Relaxed structures from a DFT study of SiMe3(OMe) adsorbed on β-Si3N4(0001) with 6.0 F and 6.0 NH per nm²

They can include metastable forms and reference structures, such as a clean host or a free molecule. Learned potentials proposed many of the starting structures, and made any amorphous part.

A slab (C4F9H39N60OSi46), relaxed in r2SCAN+rVV10 with the first 60 atoms held:
159
Lattice="13.1581 0 0 -6.5791 11.3953 0 0 0 29" pbc="T T F"
H 10.907 0.976 5
H 6.859 1.361 5
H 1.971 1.461 5
H 4.328 4.775 5
H 0.28 5.159 5
H 8.55 5.26 5
H -2.251 8.573 5
H 6.859 8.957 5
H 1.971 9.058 5
H 4.546 1.866 5.36
H -0.657 2.727 5.36
H 9.268 3.005 5.359
H -2.033 5.664 5.36
H 5.922 6.525 5.36
H 2.689 6.803 5.359
H 4.546 9.463 5.36
H -0.657 10.323 5.36
H -3.89 10.602 5.359
N 8.772 0 6.197
Si 10.487 0.212 6.197
Si 7.731 1.379 6.197
Si 1.52 2.207 6.197
N -0.203 2.392 6.197
N 4.609 2.426 6.197
N 8.752 2.779 6.197
N 2.193 3.798 6.197
Si 3.908 4.011 6.197
Si 1.152 5.177 6.197
Si 8.099 6.006 6.197
N -1.97 6.225 6.197
N 6.376 6.191 6.197
N 2.173 6.577 6.197
N -4.386 7.597 6.197
Si -2.672 7.809 6.197
Si 7.731 8.975 6.197
Si 1.52 9.804 6.197
N -0.203 9.989 6.197
N 4.609 10.023 6.197
N -4.406 10.375 6.197
N 4.386 0 7.649
N 10.985 1.02 7.649
N 1.97 1.372 7.649
N 6.782 1.406 7.649
Si 5.059 1.591 7.649
Si -1.152 2.42 7.649
Si 9.251 3.586 7.649
N -2.193 3.799 7.649
N 4.406 4.818 7.649
N 0.203 5.205 7.649
N 8.549 5.171 7.649
Si -1.52 5.389 7.649
Si 5.427 6.218 7.649
Si 2.672 7.384 7.649
N 4.386 7.597 7.649
N -2.173 8.617 7.649
N 1.97 8.969 7.649
N 6.782 9.003 7.649
Si 5.059 9.188 7.649
Si -1.152 10.017 7.649
Si -3.908 11.183 7.649
N 8.772 0 9.103
Si 10.488 0.202 9.092
Si 7.737 1.385 9.092
Si 1.511 2.211 9.093
N -0.218 2.389 9.103
N 4.623 2.414 9.108
N 8.754 2.794 9.104
N 2.193 3.798 9.104
Si 3.911 3.999 9.092
Si 1.16 5.183 9.092
Si 8.089 6.01 9.092
N -1.957 6.216 9.104
N 6.361 6.185 9.104
N 2.176 6.592 9.103
N -4.385 7.597 9.104
Si -2.669 7.8 9.093
Si 7.739 8.982 9.091
Si 1.51 9.807 9.092
N -0.218 9.983 9.104
N 4.622 10.013 9.104
N -4.403 10.391 9.105
N 10.951 1.03 10.534
N 1.994 1.4 10.539
N 6.794 1.368 10.537
N 4.365 4.832 10.533
N 0.214 5.17 10.536
N 8.572 5.198 10.536
N -2.208 8.627 10.537
N 1.997 8.993 10.534
N 6.792 8.962 10.534
Si 5.077 1.594 10.585
Si -1.165 2.411 10.566
Si 9.243 3.603 10.569
Si -1.502 5.389 10.569
Si 5.416 6.203 10.57
Si 2.665 7.397 10.57
Si 5.077 9.184 10.569
Si -1.161 10.005 10.571
Si -3.914 11.2 10.572
N 4.387 0.001 10.677
N -2.196 3.802 10.668
N 4.386 7.596 10.676
N -0.147 2.365 11.939
N 8.689 2.745 11.944
N 6.439 6.15 11.946
N -1.967 6.3 11.945
N 2.105 6.542 11.945
N -0.135 9.948 11.944
N 4.622 10.098 11.945
N -4.478 10.342 11.943
Si 10.472 0.23 11.978
Si 7.736 1.347 11.975
Si 1.538 2.218 11.984
N 4.622 2.506 11.956
Si 3.885 4.024 11.976
Si 1.147 5.146 11.982
Si 8.126 6.017 11.98
Si -2.693 7.828 11.982
Si 7.726 8.946 11.978
Si 1.552 9.813 11.977
N 2.193 3.796 12.137
N -4.386 7.597 12.134
N 2.202 11.392 12.127
H -0.615 2.593 12.808
H 9.122 3.034 12.812
H -1.94 5.776 12.811
H 5.974 6.407 12.808
H 2.552 6.822 12.809
H 4.645 9.574 12.811
H -0.595 10.21 12.807
H -4.087 10.662 12.82
H 4.656 2.044 12.868
F 4.338 4.889 13.243
F 10.928 1.069 13.256
F 6.793 1.309 13.256
F 1.987 1.382 13.26
F 0.189 5.127 13.257
F 8.628 5.199 13.255
F -2.233 8.664 13.261
F 6.77 8.923 13.257
F 2.051 8.997 13.255
H -2.26 11.312 13.711
H 6.348 3.976 14.569
C 4.398 0.238 14.754
O 4.444 1.646 14.776
H -1.278 11.181 15.178
H -3.053 11.251 15.295
H 7.321 2.815 15.471
C 6.475 3.502 15.545
H 3.288 4.354 15.479
Si 4.926 2.602 16.051
H 6.737 4.283 16.265
C 3.532 3.789 16.38
H 2.632 3.256 16.694
H 3.792 4.504 17.165
H 6.07 0.828 17.379
C 5.245 1.525 17.543
H 4.363 0.945 17.824
H 5.513 2.148 18.4

A slab (C4F9H39N60OSi46), relaxed in r2SCAN+rVV10 with the first 60 atoms held:
159
Lattice="13.1581 0 0 -6.5791 11.3953 0 0 0 29" pbc="T T F"
H 10.907 0.976 5
H 6.859 1.361 5
H 1.971 1.461 5
H 4.328 4.775 5
H 0.28 5.159 5
H 8.55 5.26 5
H -2.251 8.573 5
H 6.859 8.957 5
H 1.971 9.058 5
H 4.546 1.866 5.36
H -0.657 2.727 5.36
H 9.268 3.005 5.359
H -2.033 5.664 5.36
H 5.922 6.525 5.36
H 2.689 6.803 5.359
H 4.546 9.463 5.36
H -0.657 10.323 5.36
H -3.89 10.602 5.359
N 8.772 0 6.197
Si 10.487 0.212 6.197
Si 7.731 1.379 6.197
Si 1.52 2.207 6.197
N -0.203 2.392 6.197
N 4.609 2.426 6.197
N 8.752 2.779 6.197
N 2.193 3.798 6.197
Si 3.908 4.011 6.197
Si 1.152 5.177 6.197
Si 8.099 6.006 6.197
N -1.97 6.225 6.197
N 6.376 6.191 6.197
N 2.173 6.577 6.197
N -4.386 7.597 6.197
Si -2.672 7.809 6.197
Si 7.731 8.975 6.197
Si 1.52 9.804 6.197
N -0.203 9.989 6.197
N 4.609 10.023 6.197
N -4.406 10.375 6.197
N 4.386 0 7.649
N 10.985 1.02 7.649
N 1.97 1.372 7.649
N 6.782 1.406 7.649
Si 5.059 1.591 7.649
Si -1.152 2.42 7.649
Si 9.251 3.586 7.649
N -2.193 3.799 7.649
N 4.406 4.818 7.649
N 0.203 5.205 7.649
N 8.549 5.171 7.649
Si -1.52 5.389 7.649
Si 5.427 6.218 7.649
Si 2.672 7.384 7.649
N 4.386 7.597 7.649
N -2.173 8.617 7.649
N 1.97 8.969 7.649
N 6.782 9.003 7.649
Si 5.059 9.188 7.649
Si -1.152 10.017 7.649
Si -3.908 11.183 7.649
N 8.772 -0.001 9.104
Si 10.488 0.202 9.092
Si 7.74 1.385 9.091
Si 1.51 2.212 9.092
N -0.219 2.387 9.104
N 4.62 2.416 9.103
N 8.756 2.794 9.104
N 2.193 3.799 9.104
Si 3.91 4.002 9.093
Si 1.16 5.185 9.093
Si 8.087 6.009 9.093
N -1.957 6.215 9.104
N 6.359 6.185 9.108
N 2.177 6.593 9.105
N -4.387 7.596 9.104
Si -2.67 7.798 9.092
Si 7.738 8.982 9.091
Si 1.51 9.806 9.092
N -0.218 9.982 9.103
N 4.621 10.012 9.104
N -4.404 10.39 9.102
N 10.949 1.029 10.536
N 1.993 1.398 10.535
N 6.792 1.37 10.534
N 4.372 4.824 10.539
N 0.215 5.171 10.538
N 8.574 5.199 10.535
N -2.21 8.623 10.536
N 1.992 8.994 10.538
N 6.793 8.969 10.534
Si 5.076 1.585 10.565
Si -1.163 2.407 10.571
Si 9.243 3.604 10.57
Si -1.501 5.388 10.571
Si 5.419 6.203 10.581
Si 2.666 7.399 10.574
Si 5.076 9.185 10.571
Si -1.165 10.001 10.567
Si -3.913 11.199 10.566
N -2.193 3.8 10.674
N 4.387 7.596 10.677
N -2.193 11.393 10.664
N -0.142 2.351 11.945
N 4.607 2.488 11.94
N 8.687 2.741 11.942
N -1.964 6.301 11.946
N -0.147 9.953 11.942
N 4.606 10.098 11.943
N -4.462 10.338 11.939
Si 10.461 0.231 11.979
Si 7.724 1.351 11.979
Si 1.545 2.216 11.981
Si 3.887 4.018 11.979
Si 1.151 5.149 11.983
Si 8.123 6.014 11.985
N 6.439 6.148 11.956
N 2.113 6.541 11.951
Si -2.696 7.827 11.982
Si 7.729 8.949 11.976
Si 1.54 9.816 11.979
N 8.769 0 12.132
N 2.193 3.796 12.135
N 8.77 7.596 12.139
H 4.646 1.97 12.808
H -0.607 2.594 12.811
H 9.116 3.034 12.811
H -1.948 5.772 12.809
H 6.002 6.378 12.844
H 2.567 6.816 12.816
H 4.625 9.574 12.81
H -0.613 10.192 12.808
H -4.027 10.627 12.806
F 8.655 5.176 13.233
F 6.767 8.968 13.243
F 10.921 1.069 13.257
F 6.766 1.329 13.254
F 2.041 1.395 13.256
F 4.362 4.833 13.26
F 0.191 5.124 13.257
F -2.237 8.666 13.259
F 2.022 9.002 13.26
H 4.374 7.704 13.99
H 3.831 6.384 15.03
C 4.158 7.425 15.026
H 8.854 6.298 15.345
O 6.903 6.91 15.288
H -4.524 8.059 15.28
H 3.328 8.047 15.368
H 6.135 10.008 15.413
C 8.243 7.127 15.702
Si 5.663 7.659 16.096
C 6.028 9.471 16.357
H 8.332 7.174 16.794
H 6.947 9.619 16.93
H 5.218 9.94 16.923
H 5.221 5.769 17.634
C 5.414 6.838 17.754
H 4.564 7.275 18.283
H 6.289 6.949 18.399

A slab (C4F9H39N60OSi46), relaxed in r2SCAN+rVV10 with the first 60 atoms held:
159
Lattice="13.1581 0 0 -6.5791 11.3953 0 0 0 29" pbc="T T F"
H 10.907 0.976 5
H 6.859 1.361 5
H 1.971 1.461 5
H 4.328 4.775 5
H 0.28 5.159 5
H 8.55 5.26 5
H -2.251 8.573 5
H 6.859 8.957 5
H 1.971 9.058 5
H 4.546 1.866 5.36
H -0.657 2.727 5.36
H 9.268 3.005 5.359
H -2.033 5.664 5.36
H 5.922 6.525 5.36
H 2.689 6.803 5.359
H 4.546 9.463 5.36
H -0.657 10.323 5.36
H -3.89 10.602 5.359
N 8.772 0 6.197
Si 10.487 0.212 6.197
Si 7.731 1.379 6.197
Si 1.52 2.207 6.197
N -0.203 2.392 6.197
N 4.609 2.426 6.197
N 8.752 2.779 6.197
N 2.193 3.798 6.197
Si 3.908 4.011 6.197
Si 1.152 5.177 6.197
Si 8.099 6.006 6.197
N -1.97 6.225 6.197
N 6.376 6.191 6.197
N 2.173 6.577 6.197
N -4.386 7.597 6.197
Si -2.672 7.809 6.197
Si 7.731 8.975 6.197
Si 1.52 9.804 6.197
N -0.203 9.989 6.197
N 4.609 10.023 6.197
N -4.406 10.375 6.197
N 4.386 0 7.649
N 10.985 1.02 7.649
N 1.97 1.372 7.649
N 6.782 1.406 7.649
Si 5.059 1.591 7.649
Si -1.152 2.42 7.649
Si 9.251 3.586 7.649
N -2.193 3.799 7.649
N 4.406 4.818 7.649
N 0.203 5.205 7.649
N 8.549 5.171 7.649
Si -1.52 5.389 7.649
Si 5.427 6.218 7.649
Si 2.672 7.384 7.649
N 4.386 7.597 7.649
N -2.173 8.617 7.649
N 1.97 8.969 7.649
N 6.782 9.003 7.649
Si 5.059 9.188 7.649
Si -1.152 10.017 7.649
Si -3.908 11.183 7.649
N 8.772 0 9.103
Si 10.488 0.202 9.092
Si 7.737 1.385 9.093
Si 1.51 2.211 9.093
N -0.218 2.388 9.102
N 4.623 2.414 9.108
N 8.754 2.794 9.103
N 2.193 3.798 9.104
Si 3.911 3.998 9.092
Si 1.16 5.183 9.092
Si 8.088 6.01 9.092
N -1.957 6.216 9.104
N 6.36 6.185 9.104
N 2.176 6.592 9.103
N -4.385 7.597 9.104
Si -2.669 7.8 9.093
Si 7.739 8.982 9.092
Si 1.51 9.808 9.092
N -0.218 9.983 9.104
N 4.621 10.013 9.104
N -4.403 10.391 9.105
N 10.951 1.03 10.534
N 1.993 1.399 10.539
N 6.795 1.369 10.539
N 4.365 4.831 10.532
N 0.214 5.171 10.536
N 8.572 5.198 10.536
N -2.208 8.627 10.538
N 1.997 8.994 10.534
N 6.792 8.962 10.534
Si 5.077 1.594 10.585
Si -1.165 2.411 10.565
Si 9.243 3.603 10.568
Si -1.502 5.389 10.569
Si 5.415 6.204 10.57
Si 2.665 7.398 10.57
Si 5.077 9.184 10.569
Si -1.161 10.005 10.572
Si -3.914 11.2 10.572
N 4.387 0.001 10.677
N -2.196 3.802 10.666
N 4.386 7.596 10.675
N -0.149 2.367 11.939
N 8.693 2.745 11.943
N 6.437 6.15 11.946
N -1.968 6.298 11.945
N 2.105 6.542 11.945
N -0.136 9.948 11.944
N 4.62 10.098 11.945
N -4.478 10.341 11.943
Si 10.471 0.23 11.978
Si 7.736 1.349 11.978
Si 1.536 2.218 11.983
N 4.621 2.505 11.956
Si 3.885 4.023 11.974
Si 1.147 5.146 11.981
Si 8.124 6.016 11.981
Si -2.694 7.827 11.981
Si 7.725 8.945 11.979
Si 1.552 9.814 11.978
N 2.192 3.796 12.137
N -4.386 7.596 12.134
N 2.202 11.393 12.127
H -0.617 2.595 12.807
H 9.126 3.035 12.811
H -1.939 5.774 12.81
H 5.972 6.407 12.808
H 2.554 6.821 12.809
H 4.643 9.573 12.81
H -0.594 10.207 12.809
H -4.081 10.658 12.819
H 4.655 2.038 12.867
F 4.333 4.891 13.241
F 10.929 1.069 13.256
F 6.8 1.321 13.263
F 1.981 1.384 13.262
F 0.19 5.127 13.257
F 8.621 5.197 13.257
F -2.233 8.66 13.262
F 6.77 8.923 13.257
F 2.05 8.998 13.255
H -2.247 11.247 13.704
C 4.327 0.19 14.743
O 4.441 1.594 14.743
H 6.108 4.09 14.807
H -3.189 11.252 15.204
H 2.945 4.199 15.281
H -1.415 11.104 15.26
H 7.047 2.966 15.786
C 6.155 3.596 15.779
Si 4.628 2.574 16.074
C 3.1 3.631 16.2
H 2.214 3.012 16.361
H 6.278 4.366 16.544
H 3.169 4.342 17.027
H 5.704 0.88 17.55
C 4.817 1.516 17.6
H 3.95 0.873 17.762
H 4.922 2.151 18.483

A slab (C4F9H39N60OSi46), relaxed in r2SCAN+rVV10 with the first 60 atoms held:
159
Lattice="13.1581 0 0 -6.5791 11.3953 0 0 0 29" pbc="T T F"
H 10.907 0.976 5
H 6.859 1.361 5
H 1.971 1.461 5
H 4.328 4.775 5
H 0.28 5.159 5
H 8.55 5.26 5
H -2.251 8.573 5
H 6.859 8.957 5
H 1.971 9.058 5
H 4.546 1.866 5.36
H -0.657 2.727 5.36
H 9.268 3.005 5.359
H -2.033 5.664 5.36
H 5.922 6.525 5.36
H 2.689 6.803 5.359
H 4.546 9.463 5.36
H -0.657 10.323 5.36
H -3.89 10.602 5.359
N 8.772 0 6.197
Si 10.487 0.212 6.197
Si 7.731 1.379 6.197
Si 1.52 2.207 6.197
N -0.203 2.392 6.197
N 4.609 2.426 6.197
N 8.752 2.779 6.197
N 2.193 3.798 6.197
Si 3.908 4.011 6.197
Si 1.152 5.177 6.197
Si 8.099 6.006 6.197
N -1.97 6.225 6.197
N 6.376 6.191 6.197
N 2.173 6.577 6.197
N -4.386 7.597 6.197
Si -2.672 7.809 6.197
Si 7.731 8.975 6.197
Si 1.52 9.804 6.197
N -0.203 9.989 6.197
N 4.609 10.023 6.197
N -4.406 10.375 6.197
N 4.386 0 7.649
N 10.985 1.02 7.649
N 1.97 1.372 7.649
N 6.782 1.406 7.649
Si 5.059 1.591 7.649
Si -1.152 2.42 7.649
Si 9.251 3.586 7.649
N -2.193 3.799 7.649
N 4.406 4.818 7.649
N 0.203 5.205 7.649
N 8.549 5.171 7.649
Si -1.52 5.389 7.649
Si 5.427 6.218 7.649
Si 2.672 7.384 7.649
N 4.386 7.597 7.649
N -2.173 8.617 7.649
N 1.97 8.969 7.649
N 6.782 9.003 7.649
Si 5.059 9.188 7.649
Si -1.152 10.017 7.649
Si -3.908 11.183 7.649
N 8.772 0 9.103
Si 10.488 0.203 9.092
Si 7.739 1.385 9.091
Si 1.51 2.212 9.092
N -0.218 2.387 9.103
N 4.62 2.416 9.102
N 8.755 2.795 9.104
N 2.193 3.799 9.103
Si 3.909 4.001 9.093
Si 1.16 5.186 9.092
Si 8.089 6.01 9.092
N -1.958 6.214 9.104
N 6.36 6.185 9.105
N 2.177 6.595 9.109
N -4.387 7.598 9.104
Si -2.67 7.798 9.092
Si 7.737 8.982 9.093
Si 1.511 9.807 9.093
N -0.218 9.983 9.104
N 4.622 10.014 9.104
N -4.405 10.391 9.104
N 10.949 1.032 10.534
N 1.994 1.398 10.535
N 6.791 1.373 10.534
N 4.371 4.825 10.538
N 0.213 5.164 10.533
N 8.579 5.2 10.534
N -2.208 8.623 10.536
N 1.996 8.999 10.539
N 6.792 8.968 10.538
Si 5.074 1.584 10.565
Si -1.161 2.407 10.57
Si 9.245 3.603 10.569
Si -1.501 5.387 10.57
Si 5.416 6.205 10.572
Si 2.661 7.399 10.586
Si 5.074 9.186 10.572
Si -1.163 10.002 10.568
Si -3.916 11.199 10.569
N -2.193 3.798 10.674
N 4.386 7.598 10.677
N -2.195 11.392 10.666
N -0.14 2.35 11.945
N 4.604 2.487 11.939
N 8.682 2.751 11.944
N 6.441 6.146 11.943
N -1.966 6.298 11.946
N -0.144 9.956 11.943
N 4.612 10.104 11.944
N -4.471 10.342 11.945
Si 10.462 0.236 11.978
Si 7.724 1.357 11.978
Si 1.548 2.219 11.98
Si 3.889 4.02 11.981
Si 1.152 5.153 11.976
Si 8.127 6.016 11.978
N 2.1 6.549 11.958
Si -2.693 7.827 11.981
Si 7.727 8.948 11.981
Si 1.543 9.824 11.979
N 8.77 0.01 12.127
N 2.195 3.8 12.134
N -4.385 7.597 12.134
H 4.636 1.967 12.807
H -0.605 2.598 12.809
H 9.125 3.033 12.81
H -1.952 5.769 12.808
H 5.97 6.346 12.816
H 4.615 9.577 12.81
H -0.612 10.186 12.811
H -4.031 10.627 12.811
H 2.474 6.826 12.87
F 0.182 5.105 13.245
F 10.92 1.077 13.254
F 6.768 1.335 13.255
F 2.044 1.402 13.257
F 4.384 4.824 13.262
F 8.624 5.201 13.257
F -2.233 8.666 13.257
F 6.774 8.929 13.261
F 2.037 9.026 13.261
H 4.529 7.633 13.674
C 4.305 7.41 14.721
O 2.997 6.891 14.784
H 1.901 4.005 15.088
H 5.054 6.696 15.082
H 0.062 6.593 15.177
H 4.399 8.338 15.296
H 3.449 4.031 15.93
C 2.408 4.357 15.989
Si 2.299 6.212 16.133
C 0.538 6.804 16.135
H 0.496 7.884 16.299
H 1.949 3.862 16.849
H -0.049 6.319 16.918
H 4.253 6.473 17.66
C 3.21 6.796 17.654
H 3.194 7.885 17.74
H 2.741 6.39 18.554
